Relaxed structures from a DFT study of Ti at the Σ13 (31-40)[0001] symmetric tilt grain boundary in hcp Ru

They can include metastable forms and reference structures, such as a clean host or a free molecule. Learned potentials proposed many of the starting structures, and made any amorphous part.

A slab (144 Ru and 1 Ti atoms, net moment 2.7 μB), relaxed in r2SCAN with the first 24 atoms held:
145
Lattice="8.5247 0 0 4.2623 9.7498 0 0 0 35.93" pbc="T T F"
Ru 5.33 7.684 16.009
Ru 9.592 7.684 16.009
Ru 3.198 2.045 16.14
Ru 7.461 2.045 16.14
Ru 1.067 0.569 16.972
Ru 5.33 0.569 16.972
Ru 3.198 4.705 17.089
Ru 7.461 4.705 17.089
Ru 5.33 3.214 17.297
Ru 9.592 3.214 17.297
Ru 3.198 7.139 17.406
Ru 7.461 7.139 17.406
Ru 3.198 2.265 18.526
Ru 7.461 2.265 18.526
Ru 5.33 8.091 18.634
Ru 9.592 8.091 18.634
Ru 7.461 9.581 18.842
Ru 11.723 9.581 18.842
Ru 5.33 5.447 18.957
Ru 9.592 5.447 18.957
Ru 3.198 6.922 19.791
Ru 7.461 6.922 19.791
Ru 5.33 2.812 19.922
Ru 9.592 2.812 19.922
Ti 7.463 8.758 6.027
Ru 5.278 7.453 6.454
Ru 9.641 7.451 6.454
Ru 3.199 1.743 6.668
Ru 7.461 1.675 6.689
Ru 1.072 0.11 7.027
Ru 5.322 0.108 7.026
Ru 3.198 4.282 7.252
Ru 7.46 4.253 7.259
Ru 9.604 2.837 7.65
Ru 5.316 2.839 7.651
Ru 7.46 6.925 7.825
Ru 3.197 6.919 7.891
Ru 5.336 5.445 8.283
Ru 9.586 5.445 8.283
Ru 11.722 9.541 8.517
Ru 7.46 9.565 8.503
Ru 5.335 8.075 8.94
Ru 9.584 8.075 8.94
Ru 3.198 2.446 9.142
Ru 7.46 2.446 9.132
Ru 1.068 0.962 9.569
Ru 5.328 0.962 9.569
Ru 3.198 5.074 9.784
Ru 7.461 5.055 9.79
Ru 5.326 3.572 10.228
Ru 9.594 3.572 10.228
Ru 7.46 7.691 10.462
Ru 11.723 7.685 10.472
Ru 5.336 6.186 10.864
Ru 9.585 6.186 10.864
Ru 3.198 0.569 11.101
Ru 7.46 0.558 11.077
Ru 5.33 8.823 11.566
Ru 9.589 8.823 11.566
Ru 3.198 3.188 11.779
Ru 7.46 3.193 11.771
Ru 1.062 1.684 12.158
Ru 5.334 1.684 12.158
Ru 3.198 5.812 12.367
Ru 7.46 5.812 12.37
Ru 5.327 4.324 12.872
Ru 9.592 4.324 12.872
Ru 7.461 8.437 13.087
Ru 11.722 8.439 13.085
Ru 5.329 6.936 13.441
Ru 9.591 6.936 13.441
Ru 3.198 1.288 13.647
Ru 7.46 1.288 13.652
Ru 5.328 9.567 14.219
Ru 9.592 9.568 14.219
Ru 3.198 3.932 14.376
Ru 7.46 3.931 14.375
Ru 1.067 2.421 14.728
Ru 5.33 2.421 14.728
Ru 3.198 6.526 14.931
Ru 7.46 6.526 14.932
Ru 5.329 5.076 15.478
Ru 9.592 5.076 15.478
Ru 7.461 9.2 15.749
Ru 11.723 9.199 15.75
Ru 3.198 4.327 20.178
Ru 7.46 4.327 20.178
Ru 1.067 0.204 20.452
Ru 5.329 0.204 20.453
Ru 3.198 1.655 21
Ru 7.46 1.655 21.001
Ru 5.33 7.301 21.201
Ru 9.592 7.301 21.202
Ru 7.46 8.809 21.554
Ru 11.722 8.809 21.554
Ru 5.329 4.699 21.71
Ru 9.591 4.699 21.71
Ru 3.198 6.17 22.283
Ru 7.46 6.17 22.283
Ru 1.067 2.063 22.49
Ru 5.329 2.063 22.49
Ru 3.198 3.568 22.84
Ru 7.46 3.568 22.841
Ru 5.329 9.199 23.058
Ru 9.591 9.199 23.059
Ru 3.198 0.937 23.564
Ru 7.46 0.937 23.564
Ru 5.329 6.56 23.779
Ru 9.592 6.56 23.779
Ru 7.46 8.07 24.159
Ru 11.723 8.07 24.159
Ru 5.329 3.954 24.353
Ru 9.591 3.954 24.353
Ru 3.198 5.44 24.853
Ru 7.46 5.44 24.853
Ru 1.067 1.313 25.067
Ru 5.329 1.313 25.067
Ru 3.198 2.816 25.449
Ru 7.46 2.816 25.449
Ru 5.329 8.462 25.707
Ru 9.591 8.462 25.707
Ru 3.198 0.206 26.167
Ru 7.461 0.206 26.167
Ru 5.329 5.846 26.362
Ru 9.591 5.846 26.362
Ru 7.46 7.339 26.789
Ru 11.723 7.339 26.789
Ru 5.328 3.2 26.95
Ru 9.591 3.2 26.95
Ru 3.197 4.67 27.437
Ru 7.46 4.67 27.437
Ru 1.067 0.572 27.658
Ru 5.329 0.572 27.658
Ru 3.196 2.08 28.069
Ru 7.459 2.08 28.069
Ru 5.329 7.711 28.282
Ru 9.591 7.712 28.282
Ru 7.46 9.135 28.684
Ru 11.722 9.135 28.684
Ru 5.329 4.927 28.871
Ru 9.591 4.927 28.871
Ru 3.197 6.566 29.231
Ru 7.46 6.565 29.231
Ru 5.329 2.649 29.431
Ru 9.591 2.649 29.431

A slab (143 Ru and 1 Ti atoms, net moment 1 μB), relaxed in r2SCAN with the first 24 atoms held:
144
Lattice="8.5247 0 0 4.2623 9.7498 0 0 0 35.93" pbc="T T F"
Ru 5.33 7.684 16.009
Ru 9.592 7.684 16.009
Ru 3.198 2.045 16.14
Ru 7.461 2.045 16.14
Ru 1.067 0.569 16.972
Ru 5.33 0.569 16.972
Ru 3.198 4.705 17.089
Ru 7.461 4.705 17.089
Ru 5.33 3.214 17.297
Ru 9.592 3.214 17.297
Ru 3.198 7.139 17.406
Ru 7.461 7.139 17.406
Ru 3.198 2.265 18.526
Ru 7.461 2.265 18.526
Ru 5.33 8.091 18.634
Ru 9.592 8.091 18.634
Ru 7.461 9.581 18.842
Ru 11.723 9.581 18.842
Ru 5.33 5.447 18.957
Ru 9.592 5.447 18.957
Ru 3.198 6.922 19.791
Ru 7.461 6.922 19.791
Ru 5.33 2.812 19.922
Ru 9.592 2.812 19.922
Ru 5.328 7.522 6.499
Ru 9.591 7.522 6.499
Ru 3.197 1.688 6.7
Ru 7.46 1.688 6.7
Ru 1.067 0.05 7.06
Ru 5.329 0.05 7.06
Ru 3.198 4.258 7.247
Ru 7.46 4.258 7.247
Ru 5.329 2.834 7.649
Ru 9.591 2.834 7.649
Ru 3.196 6.953 7.862
Ru 7.459 6.953 7.862
Ru 5.329 5.445 8.273
Ru 9.592 5.445 8.273
Ru 7.46 9.543 8.494
Ru 11.722 9.543 8.494
Ru 5.329 8.072 8.981
Ru 9.591 8.072 8.981
Ru 3.198 2.462 9.142
Ru 7.46 2.462 9.142
Ru 1.067 0.969 9.569
Ru 5.329 0.969 9.569
Ru 3.198 5.079 9.764
Ru 7.461 5.079 9.764
Ru 5.329 3.585 10.224
Ru 9.591 3.585 10.224
Ru 7.46 7.689 10.482
Ru 11.723 7.689 10.482
Ru 5.329 6.185 10.864
Ru 9.592 6.185 10.864
Ru 3.198 0.563 11.078
Ru 7.46 0.563 11.078
Ru 5.329 8.827 11.578
Ru 9.591 8.827 11.578
Ru 3.198 3.193 11.772
Ru 7.46 3.193 11.772
Ru 1.067 1.683 12.152
Ru 5.329 1.683 12.152
Ru 3.198 5.81 12.367
Ru 7.46 5.81 12.367
Ru 5.329 4.322 12.872
Ru 9.591 4.322 12.872
Ru 7.46 8.441 13.09
Ru 11.722 8.441 13.09
Ru 5.329 6.936 13.441
Ru 9.592 6.936 13.441
Ru 3.198 1.294 13.648
Ru 7.46 1.294 13.648
Ru 5.329 9.572 14.221
Ru 9.592 9.572 14.221
Ru 3.198 3.932 14.377
Ru 7.46 3.932 14.377
Ru 1.067 2.425 14.729
Ru 5.33 2.425 14.73
Ru 3.198 6.527 14.93
Ru 7.46 6.528 14.93
Ru 5.329 5.077 15.479
Ru 9.592 5.077 15.478
Ru 7.46 9.199 15.753
Ru 11.723 9.199 15.753
Ru 3.198 4.327 20.178
Ru 7.46 4.326 20.177
Ru 1.067 0.202 20.454
Ru 5.33 0.202 20.454
Ru 3.198 1.653 21.001
Ru 7.461 1.654 21.002
Ru 5.33 7.302 21.203
Ru 9.591 7.302 21.203
Ru 7.46 8.806 21.554
Ru 11.722 8.806 21.563
Ru 5.328 4.699 21.709
Ru 9.592 4.699 21.709
Ru 3.198 6.17 22.284
Ru 7.46 6.173 22.283
Ru 1.065 2.068 22.49
Ru 5.331 2.068 22.49
Ru 3.198 3.567 22.835
Ru 7.46 3.572 22.841
Ru 5.33 9.202 23.058
Ru 9.59 9.202 23.059
Ru 3.198 0.943 23.568
Ru 7.46 0.936 23.561
Ru 5.33 6.562 23.78
Ru 9.591 6.562 23.78
Ru 7.46 8.071 24.162
Ru 11.722 8.075 24.159
Ru 5.326 3.955 24.351
Ru 9.593 3.954 24.351
Ru 7.46 5.439 24.849
Ru 3.197 5.443 24.862
Ru 1.065 1.31 25.068
Ru 5.332 1.31 25.068
Ru 3.199 2.81 25.441
Ru 7.46 2.818 25.442
Ru 5.324 8.461 25.713
Ru 9.595 8.461 25.713
Ru 3.198 0.204 26.172
Ru 7.46 0.208 26.185
Ru 5.327 5.851 26.375
Ru 9.592 5.85 26.375
Ru 7.46 7.345 26.798
Ru 11.722 7.317 26.771
Ru 5.321 3.197 26.947
Ru 9.598 3.198 26.946
Ru 3.197 4.682 27.437
Ru 7.459 4.681 27.402
Ru 1.072 0.585 27.659
Ru 5.324 0.585 27.659
Ru 3.197 2.082 28.08
Ru 7.459 2.086 28.066
Ru 5.295 7.69 28.295
Ru 9.624 7.689 28.295
Ru 7.461 9.143 28.68
Ru 11.722 9.218 28.691
Ru 5.394 4.939 28.874
Ru 9.525 4.939 28.874
Ru 7.459 6.584 29.227
Ti 3.199 6.464 29.263
Ru 5.314 2.645 29.436
Ru 9.606 2.644 29.435

A slab (143 Ru and 1 Ti atoms, net moment 3 μB), relaxed in r2SCAN with the first 24 atoms held:
144
Lattice="8.5247 0 0 4.2623 9.7498 0 0 0 35.93" pbc="T T F"
Ru 5.33 7.684 16.009
Ru 9.592 7.684 16.009
Ru 3.198 2.045 16.14
Ru 7.461 2.045 16.14
Ru 1.067 0.569 16.972
Ru 5.33 0.569 16.972
Ru 3.198 4.705 17.089
Ru 7.461 4.705 17.089
Ru 5.33 3.214 17.297
Ru 9.592 3.214 17.297
Ru 3.198 7.139 17.406
Ru 7.461 7.139 17.406
Ru 3.198 2.265 18.526
Ru 7.461 2.265 18.526
Ru 5.33 8.091 18.634
Ru 9.592 8.091 18.634
Ru 7.461 9.581 18.842
Ru 11.723 9.581 18.842
Ru 5.33 5.447 18.957
Ru 9.592 5.447 18.957
Ru 3.198 6.922 19.791
Ru 7.461 6.922 19.791
Ru 5.33 2.812 19.922
Ru 9.592 2.812 19.922
Ru 5.328 7.522 6.499
Ru 9.591 7.522 6.499
Ru 3.197 1.688 6.7
Ru 7.46 1.688 6.7
Ru 1.067 0.05 7.06
Ru 5.329 0.05 7.06
Ru 3.198 4.258 7.247
Ru 7.46 4.258 7.247
Ru 5.329 2.834 7.649
Ru 9.591 2.834 7.649
Ru 3.196 6.953 7.862
Ru 7.459 6.953 7.862
Ru 5.33 5.445 8.272
Ru 9.592 5.445 8.273
Ru 7.46 9.542 8.494
Ru 11.722 9.542 8.494
Ru 5.329 8.072 8.981
Ru 9.591 8.072 8.981
Ru 3.198 2.462 9.142
Ru 7.46 2.462 9.142
Ru 1.067 0.969 9.569
Ru 5.329 0.969 9.569
Ru 3.198 5.078 9.764
Ru 7.461 5.079 9.764
Ru 5.329 3.585 10.224
Ru 9.591 3.585 10.224
Ru 7.46 7.688 10.482
Ru 11.723 7.688 10.482
Ru 5.33 6.185 10.864
Ru 9.592 6.185 10.864
Ru 3.198 0.563 11.078
Ru 7.46 0.563 11.078
Ru 5.329 8.827 11.577
Ru 9.591 8.827 11.577
Ru 3.198 3.193 11.772
Ru 7.46 3.193 11.772
Ru 1.067 1.683 12.152
Ru 5.329 1.683 12.152
Ru 3.198 5.81 12.367
Ru 7.46 5.81 12.367
Ru 5.329 4.322 12.872
Ru 9.591 4.322 12.872
Ru 7.46 8.441 13.09
Ru 11.722 8.441 13.09
Ru 5.329 6.936 13.441
Ru 9.592 6.936 13.441
Ru 3.198 1.293 13.648
Ru 7.46 1.294 13.648
Ru 5.329 9.572 14.221
Ru 9.592 9.572 14.222
Ru 3.198 3.932 14.377
Ru 7.46 3.932 14.376
Ru 1.067 2.424 14.73
Ru 5.33 2.424 14.73
Ru 3.198 6.528 14.93
Ru 7.46 6.528 14.93
Ru 5.33 5.077 15.479
Ru 9.592 5.077 15.479
Ru 7.46 9.199 15.752
Ru 11.723 9.199 15.752
Ru 3.198 4.327 20.179
Ru 7.461 4.326 20.178
Ru 1.068 0.203 20.455
Ru 5.328 0.203 20.456
Ru 3.198 1.653 20.999
Ru 7.46 1.654 21.006
Ru 5.328 7.302 21.201
Ru 9.593 7.302 21.201
Ru 7.46 8.808 21.556
Ru 11.723 8.809 21.55
Ru 5.33 4.701 21.708
Ru 9.591 4.701 21.709
Ru 3.198 6.169 22.279
Ru 7.46 6.174 22.283
Ru 1.069 2.065 22.49
Ru 5.327 2.065 22.49
Ru 3.198 3.57 22.845
Ru 7.46 3.57 22.839
Ru 5.327 9.2 23.058
Ru 9.592 9.2 23.058
Ru 3.198 0.935 23.564
Ru 7.46 0.941 23.557
Ru 5.33 6.561 23.778
Ru 9.591 6.561 23.777
Ru 7.46 8.07 24.165
Ru 11.723 8.072 24.169
Ru 5.327 3.953 24.353
Ru 9.592 3.953 24.353
Ru 7.461 5.441 24.85
Ru 3.198 5.436 24.851
Ru 1.066 1.312 25.064
Ru 5.33 1.311 25.064
Ru 3.198 2.812 25.445
Ru 7.46 2.816 25.44
Ru 5.324 8.462 25.719
Ru 9.596 8.462 25.72
Ru 3.198 0.194 26.172
Ru 7.46 0.188 26.151
Ru 5.326 5.848 26.36
Ru 9.593 5.848 26.36
Ru 7.46 7.345 26.794
Ru 11.722 7.348 26.771
Ru 5.329 3.201 26.94
Ru 9.59 3.2 26.94
Ru 3.197 4.665 27.435
Ru 7.46 4.668 27.434
Ru 1.061 0.562 27.678
Ru 5.336 0.562 27.678
Ru 3.197 2.083 28.083
Ru 7.459 2.111 28.066
Ru 5.309 7.71 28.289
Ru 9.611 7.711 28.288
Ru 7.46 9.12 28.68
Ti 11.724 9.221 28.758
Ru 5.335 4.922 28.871
Ru 9.585 4.922 28.872
Ru 3.197 6.503 29.236
Ru 7.46 6.536 29.235
Ru 5.323 2.639 29.423
Ru 9.596 2.639 29.422

A slab (143 Ru and 1 Ti atoms, net moment 2 μB), relaxed in r2SCAN with the first 24 atoms held:
144
Lattice="8.5247 0 0 4.2623 9.7498 0 0 0 35.93" pbc="T T F"
Ru 5.33 7.684 16.009
Ru 9.592 7.684 16.009
Ru 3.198 2.045 16.14
Ru 7.461 2.045 16.14
Ru 1.067 0.569 16.972
Ru 5.33 0.569 16.972
Ru 3.198 4.705 17.089
Ru 7.461 4.705 17.089
Ru 5.33 3.214 17.297
Ru 9.592 3.214 17.297
Ru 3.198 7.139 17.406
Ru 7.461 7.139 17.406
Ru 3.198 2.265 18.526
Ru 7.461 2.265 18.526
Ru 5.33 8.091 18.634
Ru 9.592 8.091 18.634
Ru 7.461 9.581 18.842
Ru 11.723 9.581 18.842
Ru 5.33 5.447 18.957
Ru 9.592 5.447 18.957
Ru 3.198 6.922 19.791
Ru 7.461 6.922 19.791
Ru 5.33 2.812 19.922
Ru 9.592 2.812 19.922
Ru 5.329 7.522 6.499
Ru 9.59 7.522 6.499
Ru 3.197 1.688 6.7
Ru 7.46 1.688 6.7
Ru 1.066 0.05 7.06
Ru 5.329 0.05 7.06
Ru 3.198 4.258 7.247
Ru 7.46 4.258 7.247
Ru 5.329 2.834 7.649
Ru 9.591 2.834 7.649
Ru 3.196 6.953 7.862
Ru 7.459 6.953 7.862
Ru 5.329 5.445 8.273
Ru 9.592 5.445 8.273
Ru 7.46 9.542 8.494
Ru 11.722 9.542 8.494
Ru 5.329 8.072 8.981
Ru 9.591 8.072 8.981
Ru 3.198 2.462 9.142
Ru 7.46 2.462 9.142
Ru 1.067 0.969 9.569
Ru 5.329 0.969 9.569
Ru 3.198 5.079 9.764
Ru 7.461 5.079 9.764
Ru 5.329 3.585 10.224
Ru 9.591 3.585 10.224
Ru 7.46 7.689 10.482
Ru 11.723 7.688 10.482
Ru 5.33 6.185 10.864
Ru 9.592 6.185 10.864
Ru 3.198 0.563 11.079
Ru 7.46 0.563 11.078
Ru 5.329 8.827 11.578
Ru 9.591 8.827 11.578
Ru 3.198 3.193 11.772
Ru 7.46 3.193 11.772
Ru 1.067 1.683 12.152
Ru 5.329 1.683 12.152
Ru 3.198 5.81 12.367
Ru 7.46 5.81 12.367
Ru 5.329 4.322 12.872
Ru 9.591 4.322 12.873
Ru 7.46 8.441 13.09
Ru 11.722 8.441 13.09
Ru 5.329 6.936 13.441
Ru 9.592 6.936 13.441
Ru 3.198 1.294 13.648
Ru 7.46 1.294 13.648
Ru 5.329 9.572 14.221
Ru 9.591 9.572 14.221
Ru 3.198 3.932 14.377
Ru 7.46 3.932 14.377
Ru 1.067 2.424 14.729
Ru 5.33 2.424 14.73
Ru 3.198 6.528 14.931
Ru 7.46 6.528 14.931
Ru 5.329 5.077 15.48
Ru 9.592 5.077 15.479
Ru 7.461 9.199 15.752
Ru 11.723 9.199 15.752
Ru 3.197 4.326 20.181
Ru 7.462 4.327 20.182
Ru 1.067 0.204 20.45
Ru 5.329 0.204 20.451
Ru 3.198 1.655 21.001
Ru 7.46 1.654 21.001
Ru 5.329 7.301 21.201
Ru 9.592 7.301 21.201
Ru 7.46 8.809 21.552
Ru 11.722 8.809 21.552
Ru 5.329 4.697 21.708
Ru 9.592 4.695 21.719
Ru 3.2 6.17 22.285
Ru 7.458 6.17 22.285
Ru 1.067 2.065 22.493
Ru 5.329 2.064 22.494
Ru 3.201 3.567 22.837
Ru 7.457 3.567 22.837
Ru 5.329 9.2 23.056
Ru 9.591 9.201 23.06
Ru 3.196 0.94 23.568
Ru 7.462 0.94 23.568
Ru 5.329 6.569 23.787
Ru 9.592 6.562 23.779
Ru 7.462 8.07 24.154
Ru 11.72 8.071 24.154
Ru 9.591 3.954 24.343
Ru 5.329 3.953 24.353
Ru 3.194 5.438 24.856
Ru 7.463 5.438 24.856
Ru 1.067 1.316 25.077
Ru 5.329 1.313 25.07
Ru 3.195 2.824 25.454
Ru 7.464 2.823 25.453
Ru 5.329 8.454 25.686
Ru 9.591 8.464 25.689
Ru 3.197 0.198 26.16
Ru 7.462 0.199 26.16
Ru 5.329 5.841 26.37
Ru 9.591 5.829 26.382
Ru 7.457 7.334 26.785
Ru 11.725 7.334 26.785
Ru 5.329 3.235 26.941
Ru 9.59 3.232 26.96
Ru 3.198 4.676 27.448
Ru 7.459 4.677 27.447
Ru 1.066 0.547 27.692
Ru 5.329 0.535 27.678
Ru 3.229 2.07 28.06
Ru 7.426 2.071 28.061
Ru 5.328 7.715 28.28
Ru 9.591 7.725 28.281
Ru 7.462 9.144 28.679
Ru 11.72 9.143 28.68
Ru 5.329 4.922 28.888
Ru 9.59 5.05 28.879
Ru 3.212 6.578 29.241
Ru 7.445 6.578 29.241
Ti 9.592 2.484 29.359
Ru 5.328 2.619 29.428
